Relaxed structures from a DFT study of randomly placed interstitial N atoms in IrAl (Pm-3m); 2.8 per 100 lattice sites, begun on the site that a DFT search chose

They can include metastable forms, forms that only their symmetry keeps from distorting, and reference structures, such as a clean host or a free molecule. Many lattices were held, and may come from another functional. Learned potentials proposed many of the starting structures, and made any amorphous part.

A periodic cell (106 Al, 106 Ir and 6 N atoms), relaxed in PBEsol with the lattice free:
218
Lattice="0.0034 -12.2177 5.9442 3.0102 -6.1184 -11.9057 15.0323 3.0521 2.9754" pbc="T T T"
Al 4.475 -7.834 -10.459
Ir 5.941 -6.541 -8.967
Ir 3.02 -6.232 -8.986
Ir 8.977 -6.184 -8.961
Ir 12.06 -6.105 -8.979
Ir 6.019 -9.321 -8.925
Ir 2.984 -9.239 -8.942
N 6.27 -4.594 -8.742
Al 4.618 -4.601 -7.566
Al 4.576 -13.645 -7.466
Al 10.503 -7.61 -7.481
Al 16.479 -4.703 -7.479
Al 10.508 -4.591 -7.507
Al 13.548 -4.592 -7.499
Al 4.502 -10.689 -7.422
Al 7.546 -10.699 -7.436
Al 10.501 -10.684 -7.437
Al 4.47 -7.726 -7.432
Al 7.535 -7.696 -7.438
Al 13.446 -7.619 -7.445
Al 7.583 -4.566 -7.421
Ir 3.036 -14.831 -6.004
Ir 3.045 -6.085 -5.997
Ir 6.035 -6.144 -5.992
Ir 9.023 -6.102 -5.965
Ir 12.007 -6.086 -5.97
Ir 3.034 -3.087 -5.957
Ir 12.028 -3.064 -5.992
Ir 15.038 -3.095 -5.979
Ir 6.036 -2.993 -5.959
Ir 9.03 -3.035 -5.966
Ir 5.948 -15.221 -5.925
Ir 9.031 -12.164 -5.94
Ir 3.007 -12.074 -5.906
Ir 6.041 -12.139 -5.95
Ir 11.992 -12.135 -5.934
Ir 6.027 -9.164 -5.942
Ir 3.01 -9.111 -5.934
Ir 9.02 -9.141 -5.941
Ir 11.977 -9.118 -5.944
Ir 14.942 -9.109 -5.946
Ir 15.007 -6.13 -5.949
Al 4.362 -16.852 -4.59
Al 10.519 -13.731 -4.476
Al 4.548 -13.614 -4.498
Al 7.536 -13.641 -4.489
Al 13.517 -10.648 -4.454
Al 16.516 -10.546 -4.508
Al 7.533 -7.622 -4.468
Al 10.527 -7.618 -4.465
Al 13.512 -7.621 -4.454
Al 16.535 -7.643 -4.469
Al 4.586 -7.546 -4.513
Al 1.539 -4.591 -4.49
Al 4.585 -4.556 -4.514
Al 7.519 -4.569 -4.499
Al 10.522 -4.585 -4.489
Al 13.538 -4.6 -4.499
Al 16.552 -4.604 -4.496
Al 13.542 -1.561 -4.494
Al 16.594 -1.556 -4.527
Al 10.54 -1.541 -4.471
Al 7.378 -16.791 -4.406
Al 10.511 -16.712 -4.404
Al 13.547 -13.643 -4.424
Al 10.527 -10.654 -4.448
Al 4.478 -10.622 -4.422
Al 7.526 -10.644 -4.439
Ir 3.07 -15.334 -3.018
Ir 15.05 -15.292 -3.021
Ir 9.008 -15.192 -2.991
Ir 12.043 -15.249 -3.005
Ir 6.006 -14.858 -3.001
Ir 9.042 -12.162 -2.97
Ir 12.016 -12.193 -2.973
Ir 5.995 -12.059 -2.962
Ir 15.045 -12.129 -2.977
Ir 6.053 -9.102 -2.965
Ir 9.047 -9.139 -2.964
Ir 12.032 -9.146 -2.964
Ir 3.144 -8.793 -2.991
Ir 6.082 -6.07 -2.976
Ir 9.04 -6.114 -2.986
Ir 12.036 -6.123 -2.982
Ir 15.038 -6.097 -2.975
Ir 3.105 -5.994 -3.019
Ir 9.034 -3.081 -3
Ir 12.055 -3.124 -3.024
Ir 15.066 -3.083 -3.026
Ir 3.068 -3.041 -3.012
Ir 6.059 -3.042 -2.966
N 17.874 -13.766 -2.926
Ir 3.023 -12.531 -2.93
N 2.454 -10.644 -2.919
Ir 15.016 -9.119 -2.94
Al 1.605 -4.585 -1.563
Al 1.516 -1.633 -1.566
Al 13.562 -13.754 -1.532
Al 16.558 -13.783 -1.515
Al 7.546 -13.651 -1.47
Al 10.534 -13.739 -1.507
Al 4.459 -10.665 -1.511
Al 7.526 -10.659 -1.481
Al 10.533 -10.678 -1.472
Al 13.52 -10.696 -1.477
Al 16.489 -10.681 -1.468
Al 10.532 -7.651 -1.475
Al 1.622 -7.627 -1.519
Al 4.616 -7.571 -1.459
Al 7.542 -7.649 -1.478
Al 16.481 -7.611 -1.504
Al 4.581 -4.576 -1.5
Al 7.537 -4.594 -1.488
Al 10.526 -4.636 -1.491
Al 13.547 -4.612 -1.489
Al 16.564 -4.522 -1.524
Al 10.592 -1.694 -1.534
Al 13.609 -1.669 -1.528
Al 4.465 -1.552 -1.5
Al 7.522 -1.483 -1.451
Al 4.517 -13.731 -1.417
Al 1.434 -10.725 -1.389
Al 13.55 -7.637 -1.443
Ir 15.031 -12.277 -0.016
Ir 3.006 -12.246 0.012
Ir 6.023 -12.176 0.021
Ir 9.04 -12.199 0.011
Ir 12.03 -12.23 -0.016
Ir 14.992 -9.253 0.033
Ir 3.07 -9.157 -0.004
Ir 6.038 -9.182 0.025
Ir 9.027 -9.187 0.028
Ir 12.012 -9.186 0.01
Ir 9.017 -6.168 0
Ir 12.012 -6.189 0.003
Ir 3.184 -6.114 0
Ir 6.088 -6.132 0.021
Ir 15.029 -6.027 0.001
Ir 12.041 -3.268 0.017
Ir 3.044 -3.126 -0.032
Ir 6.036 -3.069 -0.006
Ir 8.98 -3.14 -0.027
Ir 15.094 -3.082 -0.009
Ir 12.166 -0.515 0.027
Ir 9.361 -0.218 -0.024
Ir 2.84 -0.083 0.017
Ir 15.055 -0.079 -0.031
Ir 5.653 -0.043 0.034
N 7.54 0.604 0.03
Al 7.502 -1.48 1.446
Al 13.418 1.385 1.388
Al 10.557 1.56 1.425
Al 1.49 -13.774 1.495
Al 4.534 -13.727 1.493
Al 7.536 -13.711 1.506
Al 16.52 -10.781 1.514
Al 1.5 -10.696 1.51
Al 4.504 -10.701 1.505
Al 7.542 -10.715 1.535
Al 10.572 -10.707 1.538
Al 13.512 -10.728 1.517
Al 1.609 -7.668 1.506
Al 4.554 -7.66 1.505
Al 7.528 -7.678 1.512
Al 10.539 -7.661 1.507
Al 13.553 -7.637 1.495
Al 10.44 -4.669 1.451
Al 1.583 -4.611 1.491
Al 4.565 -4.612 1.487
Al 7.503 -4.601 1.485
Al 13.549 -4.605 1.53
Al 10.483 -1.663 1.494
Al 4.469 -1.648 1.468
Al 13.58 -1.754 1.615
Ir 15.465 -3.1 2.912
Ir 15.071 -0.199 2.929
Ir 14.989 2.578 2.891
Ir 12.072 -12.305 2.988
Ir 15.044 -12.268 2.957
Ir 2.996 -12.216 2.972
Ir 6.003 -12.218 3.019
Ir 9.085 -12.247 3.006
Ir 3.019 -9.179 2.998
Ir 6.016 -9.184 3.01
Ir 9.055 -9.169 3.006
Ir 15.021 -9.21 2.99
Ir 12.058 -9.141 3.015
Ir 0.085 -6.085 2.958
Ir 3.076 -6.139 2.985
Ir 6.038 -6.141 2.998
Ir 8.991 -6.139 2.986
Ir 12.018 -6.088 2.969
Ir 15.094 -6.076 2.957
Ir 5.985 -3.086 2.974
Ir 8.867 -3.07 2.97
Ir 11.621 -3.146 2.959
Ir 11.996 -0.113 2.951
N 13.543 -3.042 3.34
Al 7.554 -10.61 4.442
Al 13.611 -7.541 4.44
Al 1.432 -10.702 4.515
Al 4.412 -10.685 4.51
Al 10.581 -10.668 4.512
Al 13.456 -10.74 4.539
Al 4.508 -7.631 4.496
Al 7.501 -7.644 4.509
Al 10.531 -7.543 4.464
Al 10.43 -4.597 4.502
Al 13.551 -4.559 4.476
Al 13.505 -1.539 4.483
N 11.893 -10.726 5.933
Ir 15.021 -9.18 5.95
Ir 5.919 -9.115 5.978
Ir 9.093 -8.989 5.96
Ir 12.11 -8.721 5.978
Ir 15.07 -6.028 5.96
Ir 12.041 -5.938 5.961
Al 13.604 -7.527 7.516

A periodic cell (106 Al, 106 Ir and 6 N atoms), relaxed in PBEsol with the lattice free:
218
Lattice="-2.9834 12.2247 6.0345 2.9744 -6.0875 12.0146 14.8881 3.0498 -0.0013" pbc="T T T"
Al 1.504 1.532 1.503
Al 7.423 4.605 1.509
Al 10.413 4.629 1.499
Al 13.405 4.621 1.494
Al 4.457 1.546 1.597
Al 7.459 1.557 1.618
Al 10.364 1.664 1.658
Ir 0.015 3.091 3.012
Ir 2.977 3.063 3.022
Ir 8.921 3.146 3.041
Ir 0.003 6.099 3.039
Ir 2.984 6.084 3.01
Ir 5.936 6.129 3.007
Ir 8.913 6.136 2.984
Ir 11.914 6.17 2.986
Ir 2.957 0.022 3.06
Ir 5.951 3.102 3.054
Ir 14.898 3.119 3.051
Ir 11.918 3.189 3.063
Ir 5.973 0.036 3.189
Al 10.446 10.723 4.411
Al 1.499 1.574 4.538
Al 13.443 1.552 4.536
Al 1.496 4.616 4.523
Al 4.452 4.603 4.521
Al 7.419 4.631 4.535
Al 10.39 4.716 4.504
Al 13.432 4.71 4.503
Al 7.395 7.623 4.485
Al 10.409 7.641 4.488
Al 1.51 7.682 4.52
Al 4.433 7.69 4.51
Al 13.41 7.69 4.525
Al 7.39 10.6 4.514
Al 1.458 -1.498 4.564
Al 4.476 -1.481 4.564
Al 4.461 1.55 4.553
Al 7.449 1.619 4.56
Al 10.553 1.667 4.568
Al -1.505 7.687 4.554
Ir 11.829 -0.392 6.039
Ir 14.901 -0.101 6.017
Ir 2.953 0.008 6.033
Ir 9.066 0.413 6.028
Ir 0.025 3.144 6.027
Ir 2.968 3.079 6.009
Ir 5.92 3.108 6.033
Ir 8.942 3.206 6.014
Ir 14.884 3.171 6.021
Ir 11.894 3.48 6.016
Ir 2.971 6.128 5.997
Ir 5.905 6.134 5.995
Ir 8.889 6.107 6.004
Ir 0.03 6.176 6.032
Ir 11.924 6.249 6.006
Ir 8.863 8.911 5.996
Ir 0.035 9.196 6.044
Ir 2.982 9.234 6.039
Ir 5.924 9.208 6.023
Ir 11.933 9.155 6.01
Ir 5.945 0.105 6.081
N 12.329 1.53 6.055
N 9.58 10.768 6.057
Ir 0.029 12.216 6.075
Ir 11.948 12.353 6.058
N 8.637 -1.505 6.157
Ir 5.915 12.26 6.196
Ir 8.917 12.613 6.391
Ir 2.952 12.177 6.47
Al 10.264 -1.612 7.461
Al 1.453 -1.531 7.485
Al 4.485 -1.516 7.512
Al 1.492 1.544 7.515
Al 4.453 1.53 7.524
Al 13.447 1.499 7.544
Al 7.456 1.605 7.52
Al 10.569 1.635 7.486
Al 1.513 4.62 7.536
Al 4.418 4.593 7.524
Al 7.429 4.598 7.499
Al 10.399 4.686 7.522
Al 13.441 4.687 7.539
Al 7.397 7.615 7.509
Al 10.426 7.641 7.522
Al -1.504 7.684 7.508
Al 1.498 7.699 7.525
Al 4.444 7.674 7.5
Al 13.422 7.697 7.516
Al 7.407 -1.502 7.565
Al -1.49 10.737 7.553
Al 1.454 10.683 7.643
Al 7.475 10.724 7.568
Al 4.527 10.708 7.662
Al 10.473 10.752 7.667
Al 10.473 13.878 7.677
Ir 5.929 6.087 8.942
Ir 2.969 -3.058 9.017
Ir 5.975 -3.054 9.049
Ir 8.936 -3.104 8.988
Ir 2.971 -0.052 8.996
Ir 11.894 -0.063 8.985
Ir 5.97 -0.008 9.028
Ir 14.882 -0.023 8.994
Ir 8.962 0.086 8.99
Ir 2.972 2.979 9.01
Ir 5.942 3.038 9.004
Ir 14.88 3.046 8.991
Ir 0.034 3.096 9.026
Ir 8.948 3.093 9.006
Ir 11.931 3.117 8.985
Ir 8.932 6.097 8.994
Ir 0.008 6.156 9.03
Ir 2.948 6.183 8.994
Ir 11.938 6.157 8.991
Ir 5.963 9.147 9.038
Ir 8.926 9.117 8.993
Ir 11.924 9.178 9.024
Ir -0.021 9.207 9.064
Ir 2.988 9.214 9.066
Ir 11.931 12.251 9.09
Ir 8.944 12.241 9.179
Ir 5.991 12.286 9.172
Al 4.456 4.554 10.446
Al 4.458 7.616 10.449
Al 4.494 -4.606 10.516
Al 4.484 -1.559 10.518
Al 7.512 -1.534 10.504
Al 10.38 -1.533 10.491
Al 13.383 -1.524 10.495
Al 16.361 -1.535 10.508
Al 1.467 1.443 10.477
Al 4.481 1.431 10.487
Al 7.461 1.516 10.493
Al 10.452 1.529 10.469
Al 13.368 1.506 10.467
Al 16.368 1.497 10.498
Al 7.427 4.542 10.485
Al 1.521 4.61 10.517
Al 10.451 4.582 10.478
Al 13.427 4.594 10.492
Al 7.472 7.521 10.461
Al 10.437 7.619 10.497
Al 13.445 7.649 10.527
Al 1.451 7.737 10.51
Al 7.403 10.602 10.536
Al 10.404 10.625 10.534
Al 13.403 10.691 10.541
Al 4.492 10.742 10.642
N 3.026 4.558 11.688
Ir 5.925 5.998 11.866
Ir 8.974 6.036 11.943
Ir 11.955 6.095 11.906
Ir 2.972 -6.051 12.025
Ir 2.988 -3.078 12.009
Ir 5.985 -3.071 12.021
Ir 11.87 -3.007 12.039
Ir 14.855 -2.921 12.041
Ir 2.979 -0.146 12.012
Ir 5.982 -0.047 12.01
Ir 8.94 0.031 12.019
Ir 11.895 0.012 12.007
Ir 14.876 0.044 11.993
Ir 5.937 2.943 11.984
Ir 8.956 3.034 11.976
Ir 11.922 3.037 11.977
Ir 14.878 3.026 11.992
Ir 14.949 6.071 12.009
Ir 0.017 6.155 12.036
Ir 6.009 8.774 11.968
Ir 8.928 9.008 12.007
Ir 11.924 9.131 12.007
Ir 2.96 9.254 12.045
Ir 8.931 -3.046 12.079
Ir 2.961 2.61 12.061
Ir 2.91 6.504 12.063
Ir -0.021 9.211 12.057
Al 4.343 4.496 13.308
Al 7.444 4.508 13.391
Al 10.433 4.545 13.45
Al 4.483 -1.539 13.51
Al 7.451 -1.515 13.517
Al 7.439 1.53 13.509
Al 13.384 1.547 13.495
Al 16.383 1.53 13.509
Al 10.408 1.552 13.502
Al 1.517 4.592 13.48
Al 13.429 4.562 13.45
Al 7.467 7.53 13.494
Al 10.417 7.616 13.473
Al 13.445 7.645 13.462
Al 10.408 10.602 13.548
Al 13.396 10.674 13.544
Al 4.501 1.447 13.56
Al 1.456 1.459 13.575
Al 1.449 7.722 13.598
Al 4.433 7.684 13.559
Ir 5.856 5.942 14.601
Ir 11.972 6.094 14.714
Ir 8.897 6.039 14.876
Ir 2.98 3.055 15.012
Ir 5.946 3.064 14.997
Ir 8.913 3.072 15.004
Ir 11.904 3.063 14.989
Ir 14.878 3.075 15.021
Ir -0.018 6.117 15.042
Ir 2.965 6.103 15.006
Ir 14.907 6.145 15.023
Ir 8.896 9.116 15.026
Ir 11.901 9.136 15.009
Al 1.511 4.621 16.54
Al 4.485 4.632 16.514
Al 7.404 4.727 16.544
N 6.115 6.328 16.532
Al 13.352 7.666 16.548
N 11.218 6.163 16.559
Al 4.554 7.574 16.563
Al 7.474 7.639 16.558
Al 10.337 7.777 16.579

A periodic cell (106 Al, 106 Ir and 6 N atoms), relaxed in PBEsol with the lattice free:
218
Lattice="-0.0031 -5.9798 12.113 -9.0052 9.033 6.0906 -11.9972 -9.02 -3.0503" pbc="T T T"
Ir -11.967 -8.88 -2.864
Al -13.487 -7.481 -1.483
Al -10.468 -7.473 -1.484
Ir -15.003 -5.987 0.003
Ir -9.027 -5.995 0.027
Ir -12.006 -5.949 -0.033
Ir -9.047 -3.004 -0.044
Ir -6.009 -3.019 0.017
Ir -11.995 -8.963 0.093
Al -13.489 -7.456 1.52
Al -16.506 -4.472 1.534
Al -7.557 -4.465 1.521
Al -4.492 -4.491 1.506
Al -13.425 -4.393 1.522
Al -10.591 -4.4 1.537
N -12.035 -2.831 1.542
Al -13.457 -1.514 1.519
Al -10.568 -1.526 1.522
Al -7.556 -1.543 1.523
Al -4.511 -1.501 1.54
Al -10.572 -7.419 1.605
Al -1.542 -1.376 1.64
Al -4.509 1.512 1.551
Ir -17.994 0.048 2.641
Ir -12.028 -9.03 3.041
Ir -15.007 -5.972 3.015
Ir -12.024 -5.959 3.03
Ir -6.002 -5.966 3.041
Ir -6.005 -3.001 3.032
Ir -3.003 -2.978 3.05
Ir -18.002 -2.945 3.027
Ir -9.012 -0.053 3.04
Ir -14.97 0.016 2.976
Ir -6.016 -0.013 3.042
Ir -9.01 2.897 2.981
Ir -6.009 2.987 3.027
Ir -9.034 -5.957 3.053
Ir -14.963 -2.99 3.083
Ir -9.053 -3.014 3.094
Ir -11.991 0.012 3.117
Ir -3.033 0.045 3.081
Ir -8.996 -9.002 3.168
Ir -12.008 -3.026 3.525
Al -13.523 -10.541 4.517
Al -13.591 -7.583 4.455
Al -10.473 -7.55 4.537
Al -16.539 -4.466 4.545
Al -4.487 -4.485 4.532
Al -4.51 -1.501 4.537
Al -7.502 1.456 4.532
Al -7.447 4.523 4.456
Al -10.543 4.554 4.482
Al -10.503 -10.528 4.551
Al -7.493 -7.481 4.565
Al -7.512 -4.493 4.563
Al -16.445 -1.507 4.555
Al -7.514 -1.522 4.555
Al -1.499 -1.48 4.567
Al -13.562 -1.363 4.632
Al -10.479 -1.429 4.641
N -17.617 -0.046 4.584
Al -16.509 1.511 4.575
Al -13.522 1.537 4.589
Al -10.51 1.499 4.553
Al -4.522 1.538 4.568
Al -13.481 4.533 4.598
Al -10.546 -4.577 4.745
Al -13.534 -4.535 4.681
Al -19.305 -1.284 4.656
N -8.982 4.67 5.46
Ir -12.109 -6.384 5.9
Ir -12.01 -12.05 6.023
Ir -12.041 -9.132 5.99
Ir -15.057 -9.04 6.018
Ir -15.064 -6.022 6.03
Ir -3.033 0 6.048
Ir -8.963 -9.025 6.091
Ir -8.905 -6.035 6.06
Ir -5.938 -5.996 6.052
Ir -18.02 -2.957 6.124
Ir -8.993 -3.018 6.101
Ir -5.97 -3.003 6.054
Ir -2.996 -2.997 6.055
Ir -0.011 -3.01 6.093
Ir -15.027 -2.941 6.114
Ir -8.969 -0.065 6.103
Ir -5.991 -0.013 6.061
Ir -12.008 0.167 6.112
Ir -8.988 2.755 6.079
Ir -15.034 3.045 6.096
Ir -6.029 3.007 6.065
Ir -11.978 3.087 6.091
Ir -11.993 6.081 6.149
Ir -12.05 -2.607 6.204
Ir -15.04 0.083 6.2
Ir -18.069 0.088 6.518
Ir -8.943 6.39 6.455
N -12.015 -4.543 6.598
Al -13.51 -10.538 7.522
Al -10.506 -10.512 7.544
Al -13.6 -7.569 7.53
Al -10.523 -7.604 7.48
Al -16.557 -7.503 7.531
Al -16.536 -4.487 7.548
Al -7.415 -7.53 7.564
Al -4.469 -7.498 7.564
Al -13.586 -4.472 7.624
Al -7.438 -4.491 7.552
Al -4.474 -4.502 7.566
Al -1.49 -4.509 7.552
Al -10.471 -4.433 7.627
Al -7.499 -1.518 7.583
Al -4.506 -1.509 7.566
Al -10.502 1.527 7.608
Al -7.495 1.486 7.591
Al -4.53 1.527 7.557
Al -13.5 1.587 7.61
Al -10.436 4.587 7.568
Al -7.527 4.582 7.573
Al -19.543 -1.492 7.685
Al -16.506 -1.48 7.668
Al -13.549 -1.379 7.669
Al -10.477 -1.438 7.655
Al -16.511 1.606 7.698
N -10.529 -6.062 8.525
Ir -12.052 -9.008 8.935
Ir -12 -11.983 9.033
Ir -8.994 -12.042 9.02
Ir -15.066 -9.04 9.027
Ir -18.056 -5.994 9.009
Ir -8.946 -8.987 9.067
Ir -5.967 -9.026 9.097
Ir -15.15 -6.002 9.058
Ir -8.638 -6.017 9.132
Ir -5.87 -6.005 9.1
Ir -2.965 -5.985 9.064
Ir -18.013 -2.99 9.12
Ir -15.03 -2.96 9.125
Ir -8.977 -3.023 9.109
Ir -5.985 -2.998 9.087
Ir -3.003 -3.013 9.084
Ir -8.998 0.016 9.088
Ir -6.017 -0.004 9.075
Ir -12.006 0.089 9.132
Ir -9.01 3.045 9.077
Ir -6.044 3.023 9.066
Ir -11.995 3.074 9.103
Ir -12.402 -6.064 9.167
Ir -12.041 -2.913 9.168
Ir -15.005 0.066 9.178
Ir -8.998 6.075 9.228
Al -10.492 -7.415 10.429
Al -13.532 -10.528 10.503
Al -10.452 -10.526 10.481
Al -16.533 -7.506 10.548
Al -7.528 -10.514 10.593
Al -13.629 -7.535 10.578
Al -7.443 -7.529 10.645
Al -4.494 -7.508 10.616
Al -19.522 -4.5 10.573
Al -16.516 -4.487 10.577
Al -13.543 -4.462 10.633
Al -10.543 -4.515 10.564
Al -7.449 -4.5 10.639
Al -4.487 -4.508 10.604
Al -1.456 -4.532 10.616
Al -13.497 -1.46 10.638
Al -10.51 -1.494 10.599
Al -7.511 -1.508 10.588
Al -4.517 -1.516 10.587
Al -10.496 1.538 10.593
Al -7.521 1.52 10.576
Al -13.487 1.558 10.628
Al -7.525 4.54 10.608
Al -10.486 4.553 10.608
Al -16.504 -1.476 10.652
Ir -11.978 -9.016 11.67
Ir -17.999 -5.984 11.957
Ir -9.011 -0.012 12.015
Ir -15.002 -9.017 12.069
Ir -15.007 -5.996 12.091
Ir -12.003 -5.994 12.091
Ir -9.023 -6.011 12.105
Ir -18.005 -2.983 12.111
Ir -14.995 -2.971 12.13
Ir -9.014 -3.024 12.081
Ir -6 -3.007 12.118
Ir -3.013 -3.004 12.105
Ir -12.004 0.031 12.122
Ir -6.019 -0.015 12.077
Ir -11.987 3.047 12.114
Ir -9.022 3.023 12.072
Ir -6 -6.001 12.153
Ir -3.038 -5.947 12.163
Ir -12.01 -2.978 12.156
Ir -14.974 0.023 12.158
Al -7.495 1.526 13.538
Al -16.448 -7.534 13.576
Al -19.577 -4.495 13.573
Al -16.461 -4.453 13.559
Al -13.467 -4.504 13.64
Al -10.531 -4.537 13.625
Al -7.528 -4.525 13.622
Al -10.505 -1.523 13.598
Al -7.527 -1.535 13.578
Al -4.508 -1.503 13.621
Al -10.525 1.537 13.576
Al -16.492 -1.484 13.662
Al -13.492 -1.482 13.66
Ir -9.012 0 14.836
Ir -9.013 3.033 15.042
Ir -11.993 0.045 15.137
Ir -6.011 -0.003 15.074
Ir -15.002 -2.981 15.168
Ir -12.008 -2.957 15.164
N -9.021 1.043 16.593
Al -7.306 1.55 16.557
Al -10.709 1.628 16.747
